Relaxed surfaces of InSc3O6 (Pcca)

Miller indices refer to the conventional cell with roughly a = 9.9 Å, b = 9.9 Å, c = 9.9 Å. A slab's termination, or an adsorbate's site, needn't be the most stable one. Unless it was free, the lattice is the bulk crystal's, which may come from another functional.

A (111) slab (16 In, 96 O and 48 Sc atoms), relaxed in r2SCAN with the first 74 atoms held:
160
Lattice="14.0252 0 0 7.0093 12.1553 0 0 0 25.5725" pbc="T T F"
O 14.361 4.192 10.644
O 10.446 9.78 10.6
O 17.279 10.338 10.612
O 8.918 0.687 10.715
O 3.165 4.086 10.795
O 8.917 7.383 10.78
O 12.178 0.723 10.867
O 1.593 1.127 10.858
O 7.257 10.156 10.869
Sc 9.01 11.241 11.148
In 13.794 2.155 11.184
Sc 12.518 5.238 11.2
Sc 17.278 8.245 11.167
Sc 12.268 10.827 11.15
Sc 19.281 10.827 11.15
In 3.505 2.023 11.371
In 10.517 2.023 11.371
Sc 7.009 8.1 11.371
Sc 14.022 8.1 11.371
Sc 15.526 10.963 11.542
In 7.24 1.891 11.558
Sc 5.008 4.96 11.594
Sc 8.763 5.374 11.592
Sc 15.776 5.374 11.592
Sc 10.766 7.956 11.575
O 5.417 2.919 11.884
O 8.856 3.323 11.875
O 6.762 6.045 11.873
O 10.853 12.115 11.947
O 12.116 3.359 12.027
O 5.101 8.818 11.962
O 10.765 5.863 12.13
O 17.598 6.421 12.142
O 13.682 12.009 12.098
O 13.954 6.243 12.395
O 15.682 8.96 12.368
O 12.426 9.092 12.375
O 8.608 11.091 13.195
O 19.373 11.246 13.178
O 14.122 1.943 13.266
O 10.42 1.76 13.526
O 3.27 2.301 13.525
O 7.329 8.186 13.464
O 15.934 4.799 13.636
O 10.198 8.078 13.616
O 15.934 11.372 13.562
O 7.247 2.123 13.777
O 5.165 4.851 13.758
O 8.609 5.281 13.756
In 3.277 0.132 14.048
Sc 6.761 6.222 14.031
Sc 5.498 9.223 14.005
Sc 5.259 2.797 14.064
Sc 12.271 2.797 14.064
Sc 9.006 3.219 14.058
In 0 0 14.235
In 7.013 0 14.235
Sc 3.505 6.078 14.235
Sc 10.517 6.078 14.235
Sc 14.274 5.933 14.439
Sc 12.028 8.936 14.412
Sc 8.763 9.359 14.406
Sc 15.776 9.359 14.406
In 17.757 12.023 14.422
Sc 15.536 2.932 14.464
O 12.425 6.874 14.714
O 15.87 7.304 14.711
O 13.788 10.032 14.693
O 5.1 7.356 14.834
O 5.101 0.784 14.908
O 10.837 4.077 14.854
O 17.764 9.855 14.945
O 10.614 10.396 14.944
O 13.706 3.97 15.006
O 5.332 3.01 7.497
O 8.742 3.052 7.519
O 6.964 6.098 7.542
O 7.236 0.023 7.842
O 17.429 5.932 7.828
O 15.861 3.203 7.929
O 14.194 6.231 7.94
O 10.377 6.321 7.902
O 12.223 8.939 7.976
O 15.624 9.266 7.997
O 17.277 12.089 8.038
O 8.918 8.908 8.07
In 7.012 4.072 8.262
Sc 12.257 6.906 8.346
Sc 13.809 10.269 8.347
Sc 5.608 1.196 8.422
In 10.209 4.251 8.447
Sc 15.987 7.235 8.356
In 3.722 3.933 8.545
In 14.143 4.169 8.518
Sc 5.252 6.709 8.451
Sc 8.766 1.255 8.553
Sc 8.495 6.963 8.62
Sc 10.54 9.985 8.589
Sc 17.388 10.157 8.594
Sc 11.956 0.795 8.802
Sc 1.751 1.321 8.806
O 13.719 1.891 8.835
Sc 7.316 9.918 8.835
O 19.499 10.876 8.901
O 8.861 11.421 8.898
O 12.183 4.775 9.139
O 17.852 8.175 9.141
O 12.056 11.383 9.128
O 3.714 1.714 9.246
O 10.663 2.316 9.25
O 6.655 8.039 9.324
O 6.973 2.144 9.496
O 8.568 4.996 9.579
O 5.394 5.061 9.567
O 15.604 7.104 10.367
O 12.367 7.236 10.372
O 14.093 9.952 10.354
O 6.908 10.225 15.211
O 1.661 0.897 15.297
O 12.428 1.064 15.278
O 8.607 3.109 16.067
O 5.399 3.171 16.074
O 7.042 5.903 16.053
O 7.378 0.117 16.342
O 3.393 5.734 16.285
O 10.28 6.343 16.285
O 15.886 3.375 16.495
O 8.987 8.844 16.476
O 17.2 12.09 16.568
O 14.338 6.14 16.68
O 15.541 9.286 16.716
Sc 12.253 6.697 16.761
Sc 16.091 7.222 16.756
O 12.161 8.746 16.753
In 13.716 10.288 16.852
Sc 5.515 1.193 17.033
Sc 13.921 3.968 17.022
Sc 10.266 4.208 16.998
Sc 5.261 6.789 16.994
Sc 3.873 3.86 17.149
Sc 8.413 6.858 17.141
In 17.679 10.077 17.081
In 10.477 10.26 17.081
Sc 8.755 1.448 17.169
Sc 12.06 0.961 17.299
Sc 1.768 1.295 17.283
Sc 7.013 4.065 17.296
In 7.19 9.999 17.326
O 12.172 4.821 17.545
O 13.84 1.997 17.642
O 17.771 8.08 17.588
O 3.669 1.864 17.726
O 10.6 2.28 17.721
O 19.445 11.091 17.737
O 8.773 11.387 17.713
O 12.127 11.369 17.669
O 6.769 7.994 17.758
O 7.047 2.14 18.038
O 5.307 5 18.019
O 8.682 5.058 18.02

A (011) slab (16 In, 96 O and 48 Sc atoms), relaxed in r2SCAN:
160
Lattice="9.915 0 0 0 14.0347 0 0 0 29.3932" pbc="T T F"
O 6.537 3.714 7.637
O 6.015 6.999 7.566
O 8.569 10.343 7.739
O 6.332 13.869 7.681
O 5.86 10.402 7.777
In 7.176 11.945 7.799
Sc 6.995 1.797 7.901
O 8.601 7.307 7.927
Sc 7.122 8.715 7.851
Sc 7.395 5.619 8.019
O 8.612 1.683 8.996
O 3.683 8.655 9.148
O 3.672 5.33 9.173
Sc 5.076 3.932 9.285
O 9.109 5.06 9.299
Sc 4.856 7.067 9.28
Sc 9.863 10.703 9.258
O 8.444 12.558 9.339
O 4.162 12.089 9.444
O 5.8 1.883 9.491
Sc 9.839 7.123 9.472
In 5.023 13.903 9.478
O 1.291 1.662 9.629
O 0.838 8.937 9.565
Sc 4.886 10.209 9.587
In 0.095 14.01 9.632
O 6.374 8.592 9.734
O 1.231 12.252 9.691
Sc 9.864 3.257 9.797
O 6.353 5.41 9.774
Sc 2.471 8.54 10.794
O 3.532 0.201 11.002
O 4.079 3.446 11.004
O 1.315 6.697 11.03
O 8.524 7.266 11.018
In 7.421 1.486 11.056
Sc 2.859 5.305 11.093
O 8.927 10.48 11.062
Sc 2.803 12.223 11.05
Sc 7.831 5.31 11.216
O 6.265 13.697 11.213
O 8.495 3.282 11.308
O 1.308 3.849 11.257
O 4.009 7.071 11.296
O 3.516 10.271 11.326
O 6.264 10.847 11.286
Sc 7.773 12.242 11.316
In 2.482 1.977 11.382
Sc 7.4 9.046 11.444
O 8.966 0.083 11.483
O 6.288 5.204 12.576
O 1.297 12.2 12.6
Sc 0.049 7.3 12.652
O 1.4 8.941 12.66
Sc 4.918 0.198 12.764
O 6.367 1.886 12.804
O 5.894 8.642 12.843
O 0.947 1.546 12.921
Sc 0.026 10.523 12.928
Sc 4.924 10.535 12.87
In 0.051 3.5 13.007
In 4.943 3.503 12.986
O 9.02 5.439 12.982
O 3.995 12.426 12.979
O 3.55 5.134 13.115
Sc 4.955 6.805 13.089
O 8.623 8.859 13.237
O 3.646 1.77 13.296
O 8.536 12.092 13.259
Sc 0.016 13.754 13.283
Sc 2.481 12.033 14.393
In 7.457 5.024 14.477
O 0.949 6.956 14.473
O 6.351 10.801 14.489
O 1.453 3.683 14.625
Sc 2.144 8.802 14.615
Sc 7.093 8.818 14.642
O 3.646 10.221 14.553
O 5.904 13.94 14.574
O 8.634 3.148 14.682
O 3.677 7.368 14.711
O 8.604 0.296 14.841
Sc 2.136 1.699 14.752
Sc 7.101 1.715 14.778
O 6.41 6.834 14.768
O 0.946 10.612 14.819
O 5.906 3.56 14.921
In 2.5 5.492 14.916
O 1.393 13.751 14.904
Sc 7.438 12.519 15
O 8.603 8.747 16.097
Sc 4.973 10.798 16.11
O 3.578 12.46 16.134
O 3.665 1.658 16.156
Sc 9.912 3.712 16.305
O 8.507 5.383 16.278
O 4.062 5.078 16.412
In 5.009 7.017 16.386
In 9.9 7.014 16.407
O 8.953 12.126 16.415
O 5.904 8.971 16.472
Sc 4.983 14.028 16.465
Sc 9.881 14.016 16.524
O 0.937 1.874 16.551
O 1.409 8.631 16.589
Sc 9.875 10.319 16.629
O 6.358 1.576 16.733
Sc 5.006 3.217 16.741
O 1.331 5.313 16.818
O 6.254 12.351 16.793
Sc 2.442 1.471 17.949
O 4.008 10.434 17.911
In 7.44 8.54 18.011
O 8.473 0.246 18.068
O 8.966 3.446 18.097
O 6.265 6.668 18.136
O 3.538 7.235 18.085
Sc 2.816 12.31 18.077
O 1.307 13.705 18.107
Sc 2.873 5.207 18.177
O 1.308 10.855 18.18
O 3.97 0.037 18.332
Sc 7.817 5.212 18.301
In 2.464 9.031 18.337
Sc 7.761 12.328 18.343
O 3.567 3.251 18.375
O 6.272 3.82 18.363
O 9.036 7.07 18.389
O 8.489 10.316 18.392
Sc 7.428 1.977 18.599
O 1.396 5.106 19.619
Sc 4.907 7.26 19.596
O 1.416 1.924 19.66
O 6.188 12.3 19.702
Sc 9.844 0.307 19.806
O 5.795 1.579 19.829
O 6.249 8.855 19.764
In 5.053 10.541 19.762
Sc 4.881 3.393 19.922
O 0.843 8.634 19.902
In 0.066 10.648 19.915
O 9.119 12.463 19.949
Sc 9.813 3.45 20.113
O 4.152 5.456 20.094
Sc 0.118 6.585 20.108
O 3.486 11.993 20.054
Sc 4.905 13.849 20.135
O 8.64 1.862 20.245
O 8.629 5.186 20.22
O 3.654 8.834 20.398
Sc 2.438 4.898 21.374
Sc 2.165 1.802 21.542
O 3.643 3.21 21.467
Sc 2.037 8.72 21.492
O 0.903 0.114 21.616
In 2.219 12.607 21.594
O 3.612 0.174 21.654
O 1.374 10.683 21.712
O 1.058 3.518 21.827
O 1.579 6.803 21.757

A (110) slab (16 In, 96 O and 48 Sc atoms), relaxed in r2SCAN with the first 60 atoms held:
160
Lattice="9.9197 0 0 0 14.0314 0 0 0 29.5596" pbc="T T F"
Sc 7.44 12.005 12.736
Sc 2.48 5.05 12.797
O 1.399 10.752 12.826
O 0.965 13.908 12.804
O 6.374 3.8 12.87
O 5.913 6.954 12.856
O 8.619 10.187 12.896
O 3.677 0.276 13.028
In 2.156 1.752 13.006
In 7.116 1.752 13.006
O 3.677 3.227 12.984
Sc 2.126 8.767 13.006
Sc 7.086 8.767 13.006
O 8.619 7.347 13.117
O 6.374 13.735 13.143
O 0.965 3.627 13.208
O 1.399 6.782 13.187
O 5.913 10.581 13.157
Sc 2.48 12.485 13.216
Sc 7.44 5.53 13.276
O 3.659 8.659 14.426
O 8.636 1.732 14.481
Sc 4.965 3.785 14.547
O 3.56 5.442 14.529
Sc 9.914 10.736 14.483
O 8.505 12.414 14.466
O 3.995 12.075 14.639
O 8.967 5.111 14.701
In 0 0 14.76
In 4.96 0 14.76
Sc 0 7.016 14.76
Sc 4.96 7.016 14.76
O 0.953 8.92 14.819
O 5.925 1.956 14.881
Sc 0.005 3.295 15.037
O 6.359 8.589 14.991
Sc 4.955 10.247 14.973
O 1.283 12.3 15.039
O 1.414 1.618 15.055
O 6.261 5.373 15.094
Sc 2.48 8.501 16.244
Sc 7.44 1.546 16.304
O 8.52 7.249 16.334
O 8.955 10.405 16.312
O 3.546 0.297 16.377
O 4.007 3.451 16.364
O 1.301 6.684 16.404
Sc 2.834 5.264 16.514
Sc 7.794 5.264 16.514
O 6.243 10.805 16.536
In 2.804 12.28 16.514
In 7.764 12.28 16.514
O 6.243 13.755 16.492
O 1.301 3.844 16.625
O 8.955 0.124 16.716
O 8.52 3.279 16.695
O 4.007 7.078 16.664
Sc 7.44 8.982 16.724
O 3.546 10.232 16.651
Sc 2.48 2.027 16.784
O 8.753 5.293 7.495
O 8.51 8.687 7.571
O 0.992 1.814 7.713
Sc 0.209 3.804 7.749
In 0.045 7.023 7.817
O 9.187 12.153 7.774
O 1.468 5.288 7.921
O 1.272 8.685 8.023
Sc 9.891 14.028 7.974
Sc 9.772 10.19 8.119
O 8.366 0.29 9.209
Sc 2.469 1.527 9.291
Sc 7.502 8.391 9.313
O 9.086 3.324 9.354
In 7.715 5.26 9.415
O 3.932 10.556 9.373
O 1.194 13.687 9.44
In 2.845 5.311 9.487
O 6.295 6.784 9.498
O 3.449 7.271 9.469
O 3.421 3.269 9.563
O 6.394 3.683 9.597
Sc 7.915 12.241 9.584
O 3.804 0.035 9.682
O 9.008 7.089 9.746
Sc 2.508 9.015 9.66
O 8.496 10.275 9.718
O 1.252 10.863 9.654
Sc 2.827 12.192 9.691
Sc 7.476 2.044 9.878
O 6.278 12.205 10.779
Sc 4.947 7.269 10.945
O 1.396 1.874 10.976
O 1.302 5.239 10.97
O 6.368 8.967 10.996
Sc 0.024 0.236 11.066
O 5.908 1.528 11.128
In 4.94 3.512 11.151
O 0.941 8.609 11.212
Sc 4.953 10.464 11.182
In 0.017 3.563 11.306
Sc 0.042 10.444 11.277
O 8.96 12.455 11.285
O 4.02 5.43 11.394
Sc 4.933 13.768 11.405
O 8.645 1.772 11.549
O 8.502 5.118 11.538
O 3.579 12.082 11.545
Sc 0.008 6.784 11.554
O 3.659 8.916 11.583
O 6.264 5.183 17.928
O 1.363 8.912 17.894
Sc 4.933 0.276 18.016
O 6.332 1.953 18.02
Sc 0.035 7.222 18.041
O 1.285 12.238 17.995
O 0.948 1.652 18.195
Sc 4.954 3.467 18.21
O 5.928 8.54 18.167
O 8.976 5.446 18.328
In 9.918 10.549 18.332
In 4.943 10.553 18.251
Sc 0.037 3.513 18.384
Sc 4.945 6.739 18.394
O 4.012 12.479 18.378
O 3.576 5.109 18.484
O 3.659 1.875 18.587
O 8.498 12.121 18.578
Sc 0.026 13.85 18.623
O 8.626 8.777 18.706
Sc 7.433 4.93 19.591
O 8.489 3.258 19.788
O 1.138 6.893 19.81
O 5.846 14.028 19.844
O 1.527 3.734 19.911
In 2.172 8.795 19.868
O 6.413 10.814 19.876
Sc 2.449 12.093 19.919
O 8.509 0.325 20.009
Sc 2.175 1.738 19.989
O 3.764 7.321 19.988
In 7.015 8.764 20.027
O 3.738 10.214 19.987
Sc 7.137 1.8 20.071
O 5.8 3.657 20.109
O 1.533 13.885 20.088
Sc 2.497 5.447 20.172
O 1.045 10.534 20.221
Sc 7.372 12.71 20.216
O 6.655 6.661 20.359
O 3.578 1.711 21.485
Sc 5.092 10.93 21.466
O 3.739 12.44 21.502
In 5.002 6.973 21.639
Sc 4.99 0.012 21.662
Sc 4.833 3.161 21.754
O 3.989 5.19 21.843
O 5.748 8.881 21.856
O 6.194 1.746 21.962
O 6.334 12.482 21.964

A (101) slab (16 In, 96 O and 48 Sc atoms), relaxed in r2SCAN with the first 60 atoms held:
160
Lattice="9.9284 0 0 0 14.0252 0 0 0 29.5824" pbc="T T F"
Sc 2.528 5.019 12.799
Sc 7.401 12.024 12.807
O 6.354 3.756 12.891
O 5.891 6.945 12.893
O 1.469 10.755 12.894
O 1.028 13.928 12.889
Sc 2.185 1.754 13.048
Sc 7.064 1.754 13.048
O 3.687 3.189 12.955
Sc 2.185 8.767 13.048
Sc 7.064 8.767 13.048
O 8.576 10.181 12.956
O 3.687 0.319 13.141
O 8.576 7.352 13.14
O 1.028 3.605 13.207
O 1.469 6.778 13.202
O 5.891 10.588 13.203
O 6.354 13.778 13.205
Sc 7.401 5.509 13.289
Sc 2.528 12.514 13.297
O 8.576 1.661 14.463
O 3.687 8.673 14.483
Sc 4.964 3.757 14.551
O 3.575 5.417 14.553
In 0 10.748 14.572
O 8.459 12.426 14.566
O 8.9 5.101 14.704
O 4.038 12.117 14.733
In 0 0 14.801
Sc 4.964 0 14.801
In 0 7.013 14.801
Sc 4.964 7.013 14.801
O 5.891 1.908 14.87
O 1.028 8.925 14.899
O 1.469 1.599 15.036
In 0 3.277 15.03
O 6.354 8.608 15.05
O 6.241 5.352 15.12
Sc 4.964 10.269 15.051
O 1.353 12.364 15.14
Sc 7.401 1.511 16.306
Sc 2.528 8.516 16.313
O 3.575 0.248 16.397
O 4.038 3.437 16.4
O 8.459 7.247 16.4
O 8.9 10.42 16.395
O 1.353 6.673 16.462
O 6.241 13.706 16.461
O 1.353 3.844 16.647
Sc 2.864 5.259 16.554
Sc 7.743 5.259 16.554
O 6.241 10.837 16.647
Sc 2.864 12.271 16.554
Sc 7.743 12.271 16.554
O 8.9 0.097 16.713
O 8.459 3.27 16.708
O 4.038 7.08 16.709
O 3.575 10.27 16.712
Sc 2.528 2.001 16.796
Sc 7.401 9.006 16.803
O 8.504 8.614 7.537
O 8.726 5.294 7.571
O 1.009 1.83 7.683
O 9.103 12.166 7.714
In 0.237 3.797 7.792
In 0.06 7.014 7.81
In 9.851 0.045 7.922
O 1.549 5.368 7.957
O 1.332 8.669 8.002
In 9.822 10.201 8.058
O 8.157 0.287 9.158
Sc 7.503 8.368 9.325
Sc 2.543 1.54 9.38
O 9.012 3.29 9.432
O 3.957 10.559 9.427
Sc 7.723 5.239 9.478
O 6.353 6.715 9.542
O 3.443 7.21 9.524
O 1.27 13.723 9.466
O 3.458 3.285 9.647
Sc 2.841 5.302 9.557
Sc 7.821 12.265 9.613
O 8.982 7.066 9.725
Sc 2.554 8.998 9.686
O 8.406 10.311 9.721
O 1.292 10.9 9.653
Sc 2.856 12.22 9.74
O 3.858 0.075 9.752
O 6.386 3.762 9.77
Sc 7.412 2.058 9.932
O 1.357 5.168 10.929
O 6.252 12.216 10.863
Sc 4.959 7.236 10.964
O 6.372 8.941 11.026
In 0.025 0.248 11.115
O 1.45 1.905 11.063
O 5.886 1.576 11.236
Sc 4.939 3.517 11.187
O 1.035 8.606 11.2
Sc 4.961 10.46 11.23
In 9.926 3.539 11.346
In 0.01 10.469 11.302
O 8.892 12.48 11.333
O 4.048 5.381 11.378
O 8.486 5.095 11.536
In 0.018 6.782 11.548
Sc 4.944 13.798 11.509
O 8.581 1.792 11.627
O 3.695 8.892 11.619
O 3.59 12.109 11.602
Sc 4.944 0.25 18.021
O 6.329 1.919 18.038
O 6.242 5.168 17.972
O 1.437 8.923 18.007
O 1.343 12.152 17.972
O 1.008 1.628 18.179
Sc 4.951 3.44 18.247
In 0.035 7.222 18.153
O 5.907 8.576 18.265
Sc 4.912 10.579 18.279
In 0.034 3.512 18.429
O 8.916 5.438 18.4
In 9.914 10.545 18.381
O 4.05 12.427 18.352
O 3.579 5.121 18.533
Sc 4.943 6.726 18.471
O 8.446 12.096 18.549
O 3.675 1.846 18.611
In 0.012 13.815 18.614
O 8.581 8.829 18.807
Sc 7.371 4.919 19.66
O 6.375 10.776 19.848
O 8.445 3.268 19.908
Sc 2.154 8.832 19.896
O 3.718 10.171 19.908
Sc 2.467 12.038 19.928
O 5.817 14 19.874
Sc 2.196 1.707 20.03
O 1.571 3.706 20.004
O 1.191 6.944 19.955
Sc 6.931 8.794 19.983
O 8.473 0.304 20.078
Sc 7.116 1.782 20.133
O 5.779 3.625 20.142
O 3.787 7.341 20.095
O 1.578 13.842 20.119
Sc 7.338 12.683 20.238
Sc 2.524 5.444 20.259
O 6.505 6.695 20.321
O 1.077 10.485 20.258
Sc 5.093 10.872 21.438
O 3.56 1.668 21.531
O 3.727 12.389 21.508
Sc 4.992 6.994 21.571
Sc 4.968 14.003 21.695
Sc 4.787 3.15 21.786
O 4.005 5.179 21.826
O 5.687 8.887 21.777
O 6.159 1.724 22.003
O 6.326 12.436 21.973

A (011) slab with OH added as an adsorbate (1 H, 16 In, 97 O and 48 Sc atoms, net moment 1 μB), relaxed in r2SCAN with the first 90 atoms held:
162
Lattice="9.915 0 0 0 14.0347 0 0 0 29.3932" pbc="T T F"
O 6.015 6.999 6.316
O 6.537 3.714 6.387
O 6.332 13.869 6.431
O 8.569 10.343 6.489
O 5.86 10.402 6.527
In 7.176 11.945 6.549
Sc 7.122 8.715 6.601
Sc 6.995 1.797 6.651
O 8.601 7.307 6.677
Sc 7.395 5.619 6.769
O 8.612 1.683 7.746
O 3.672 5.33 7.923
O 3.683 8.655 7.898
Sc 5.076 3.932 8.035
O 9.109 5.06 8.049
Sc 4.856 7.067 8.03
Sc 9.863 10.703 8.008
O 8.444 12.558 8.089
O 5.8 1.883 8.241
Sc 9.839 7.123 8.222
O 4.162 12.089 8.194
In 5.023 13.903 8.228
O 0.838 8.937 8.315
Sc 4.886 10.209 8.337
O 1.291 1.662 8.379
O 1.231 12.252 8.441
In 0.095 14.01 8.382
Sc 9.864 3.257 8.547
O 6.353 5.41 8.524
O 6.374 8.592 8.484
Sc 2.471 8.54 9.544
O 3.532 0.201 9.752
In 7.421 1.486 9.806
O 4.079 3.446 9.754
Sc 2.859 5.305 9.843
O 1.315 6.697 9.78
O 8.524 7.266 9.768
O 8.927 10.48 9.812
Sc 2.803 12.223 9.8
O 1.308 3.849 10.007
Sc 7.831 5.31 9.966
O 4.009 7.071 10.046
O 6.264 10.847 10.036
O 6.265 13.697 9.963
In 2.482 1.977 10.132
O 8.495 3.282 10.058
O 3.516 10.271 10.076
Sc 7.773 12.242 10.066
O 8.966 0.083 10.233
Sc 7.4 9.046 10.194
O 6.288 5.204 11.326
Sc 0.049 7.3 11.402
O 1.4 8.941 11.41
O 1.297 12.2 11.35
Sc 4.918 0.198 11.514
O 6.367 1.886 11.554
O 5.894 8.642 11.593
Sc 4.924 10.535 11.62
O 0.947 1.546 11.671
In 4.943 3.503 11.736
O 9.02 5.439 11.732
Sc 0.026 10.523 11.678
O 3.995 12.426 11.729
In 0.051 3.5 11.757
Sc 4.955 6.805 11.839
O 3.55 5.134 11.865
O 3.646 1.77 12.046
O 8.623 8.859 11.987
O 8.536 12.092 12.009
Sc 0.016 13.754 12.033
Sc 2.481 12.033 13.143
In 7.457 5.024 13.227
O 0.949 6.956 13.223
O 6.351 10.801 13.239
O 3.646 10.221 13.303
O 5.904 13.94 13.324
O 8.634 3.148 13.432
O 1.453 3.683 13.375
Sc 2.144 8.802 13.365
Sc 7.093 8.818 13.392
Sc 2.136 1.699 13.502
Sc 7.101 1.715 13.528
O 6.41 6.834 13.518
O 3.677 7.368 13.461
O 8.604 0.296 13.591
O 0.946 10.612 13.569
O 5.906 3.56 13.671
In 2.5 5.492 13.666
O 1.393 13.751 13.654
Sc 7.438 12.519 13.75
O 8.607 8.744 14.831
O 3.666 1.658 14.917
Sc 4.983 10.796 14.863
O 3.571 12.448 14.898
O 8.508 5.376 15.024
Sc 9.908 3.718 15.057
In 5.01 7.002 15.141
O 4.048 5.078 15.177
In 9.904 7.01 15.157
O 5.892 8.967 15.211
O 8.958 12.142 15.159
Sc 4.986 14.023 15.219
O 0.936 1.877 15.301
O 1.409 8.63 15.298
Sc 9.885 14.016 15.253
Sc 9.884 10.327 15.391
O 6.36 1.569 15.498
Sc 4.997 3.231 15.5
O 1.327 5.311 15.564
O 6.266 12.355 15.555
Sc 2.44 1.488 16.697
In 7.445 8.522 16.723
O 4.045 10.447 16.696
O 8.485 0.228 16.846
O 8.948 3.434 16.85
Sc 2.776 12.276 16.825
O 1.309 13.724 16.848
O 6.271 6.657 16.886
O 3.589 7.256 16.854
O 1.277 10.848 16.945
Sc 2.829 5.249 16.968
In 2.504 9.047 16.996
O 3.961 0.021 17.086
O 3.544 3.267 17.138
O 6.259 3.8 17.137
Sc 7.814 5.222 17.054
O 9.035 7.078 17.117
O 8.46 10.326 17.084
Sc 7.793 12.3 17.103
Sc 7.411 1.972 17.379
O 1.408 1.92 18.423
O 1.346 5.172 18.393
Sc 4.934 7.263 18.382
Sc 9.854 0.288 18.473
O 1.187 8.522 18.506
O 6.323 8.854 18.496
O 6.193 12.307 18.474
O 5.752 1.558 18.621
In 5.079 10.512 18.561
Sc 4.853 3.413 18.677
O 9.276 12.379 18.707
In 9.809 10.348 18.766
O 3.502 11.997 18.82
Sc 9.786 3.518 18.851
O 4.129 5.465 18.857
Sc 4.863 13.818 18.851
O 8.665 1.839 18.995
O 8.576 5.204 18.958
Sc 9.862 6.787 18.968
O 3.867 8.825 19.352
H 7.897 8.683 19.617
O 8.865 8.615 19.701
Sc 2.377 4.985 20.11
O 3.61 3.226 20.23
Sc 2.126 8.663 20.238
Sc 2.124 1.924 20.304
In 2.111 12.421 20.277
O 0.974 0.069 20.407
O 3.388 0.156 20.406
O 1.343 10.562 20.49
O 1 3.56 20.582
O 1.578 6.802 20.587

A (011) slab with OH added as an adsorbate (1 H, 16 In, 97 O and 48 Sc atoms, net moment 1 μB), relaxed in r2SCAN with the first 90 atoms held:
162
Lattice="9.915 0 0 0 14.0347 0 0 0 29.3932" pbc="T T F"
O 6.015 6.999 6.316
O 6.537 3.714 6.387
O 6.332 13.869 6.431
O 8.569 10.343 6.489
O 5.86 10.402 6.527
In 7.176 11.945 6.549
Sc 7.122 8.715 6.601
Sc 6.995 1.797 6.651
O 8.601 7.307 6.677
Sc 7.395 5.619 6.769
O 8.612 1.683 7.746
O 3.672 5.33 7.923
O 3.683 8.655 7.898
Sc 5.076 3.932 8.035
O 9.109 5.06 8.049
Sc 4.856 7.067 8.03
Sc 9.863 10.703 8.008
O 8.444 12.558 8.089
O 5.8 1.883 8.241
Sc 9.839 7.123 8.222
O 4.162 12.089 8.194
In 5.023 13.903 8.228
O 0.838 8.937 8.315
Sc 4.886 10.209 8.337
O 1.291 1.662 8.379
O 1.231 12.252 8.441
In 0.095 14.01 8.382
Sc 9.864 3.257 8.547
O 6.353 5.41 8.524
O 6.374 8.592 8.484
Sc 2.471 8.54 9.544
O 3.532 0.201 9.752
In 7.421 1.486 9.806
O 4.079 3.446 9.754
Sc 2.859 5.305 9.843
O 1.315 6.697 9.78
O 8.524 7.266 9.768
O 8.927 10.48 9.812
Sc 2.803 12.223 9.8
O 1.308 3.849 10.007
Sc 7.831 5.31 9.966
O 4.009 7.071 10.046
O 6.264 10.847 10.036
O 6.265 13.697 9.963
In 2.482 1.977 10.132
O 8.495 3.282 10.058
O 3.516 10.271 10.076
Sc 7.773 12.242 10.066
O 8.966 0.083 10.233
Sc 7.4 9.046 10.194
O 6.288 5.204 11.326
Sc 0.049 7.3 11.402
O 1.4 8.941 11.41
O 1.297 12.2 11.35
Sc 4.918 0.198 11.514
O 6.367 1.886 11.554
O 5.894 8.642 11.593
Sc 4.924 10.535 11.62
O 0.947 1.546 11.671
In 4.943 3.503 11.736
O 9.02 5.439 11.732
Sc 0.026 10.523 11.678
O 3.995 12.426 11.729
In 0.051 3.5 11.757
Sc 4.955 6.805 11.839
O 3.55 5.134 11.865
O 3.646 1.77 12.046
O 8.623 8.859 11.987
O 8.536 12.092 12.009
Sc 0.016 13.754 12.033
Sc 2.481 12.033 13.143
In 7.457 5.024 13.227
O 0.949 6.956 13.223
O 6.351 10.801 13.239
O 3.646 10.221 13.303
O 5.904 13.94 13.324
O 8.634 3.148 13.432
O 1.453 3.683 13.375
Sc 2.144 8.802 13.365
Sc 7.093 8.818 13.392
Sc 2.136 1.699 13.502
Sc 7.101 1.715 13.528
O 6.41 6.834 13.518
O 3.677 7.368 13.461
O 8.604 0.296 13.591
O 0.946 10.612 13.569
O 5.906 3.56 13.671
In 2.5 5.492 13.666
O 1.393 13.751 13.654
Sc 7.438 12.519 13.75
O 3.67 1.676 14.896
O 8.594 8.751 14.86
Sc 4.971 10.792 14.891
O 3.589 12.463 14.864
O 8.506 5.377 15.035
Sc 9.911 3.715 15.054
In 5.011 7.011 15.132
O 4.064 5.064 15.154
In 9.892 7.021 15.163
O 5.901 8.967 15.222
O 8.948 12.129 15.165
Sc 4.986 14.029 15.198
O 0.937 1.881 15.298
O 1.406 8.632 15.339
Sc 9.876 14.014 15.256
Sc 9.869 10.319 15.378
O 6.373 1.575 15.493
Sc 5.016 3.217 15.491
O 6.258 12.365 15.549
O 1.325 5.312 15.569
Sc 2.45 1.489 16.682
O 4.024 10.454 16.705
O 8.495 0.241 16.832
O 3.541 7.215 16.796
In 7.411 8.562 16.787
Sc 2.794 12.302 16.792
O 1.301 13.728 16.834
O 8.973 3.435 16.863
Sc 2.875 5.215 16.916
O 6.272 6.668 16.888
O 1.289 10.86 16.919
O 3.97 0.068 17.039
O 3.575 3.253 17.13
O 6.284 3.811 17.132
Sc 7.825 5.218 17.062
O 9.022 7.075 17.147
In 2.474 9.035 17.082
Sc 7.732 12.323 17.114
O 8.473 10.332 17.154
Sc 7.444 1.962 17.373
Sc 4.902 7.272 18.325
O 1.456 1.906 18.44
O 1.404 5.11 18.373
Sc 9.905 0.26 18.486
O 6.207 8.879 18.535
O 6.152 12.309 18.468
O 5.791 1.566 18.598
Sc 4.893 3.402 18.663
O 0.848 8.62 18.652
In 0.051 10.645 18.668
In 4.958 10.557 18.725
O 3.422 12.106 18.708
O 9.113 12.485 18.725
O 4.151 5.458 18.847
Sc 4.866 13.828 18.812
Sc 9.827 3.449 18.862
Sc 0.129 6.606 18.858
O 8.708 1.809 19.006
O 8.647 5.177 18.975
O 3.595 8.787 19.044
Sc 2.451 4.938 20.116
O 3.663 3.217 20.233
Sc 2.199 1.867 20.307
Sc 2.071 8.738 20.264
O 1.224 13.952 20.367
O 3.551 0.193 20.459
O 1.602 6.807 20.516
O 1.223 10.606 20.459
In 2.482 12.279 20.532
O 1.07 3.53 20.588
O 4.041 10.838 21.016
H 4.632 10.978 21.761
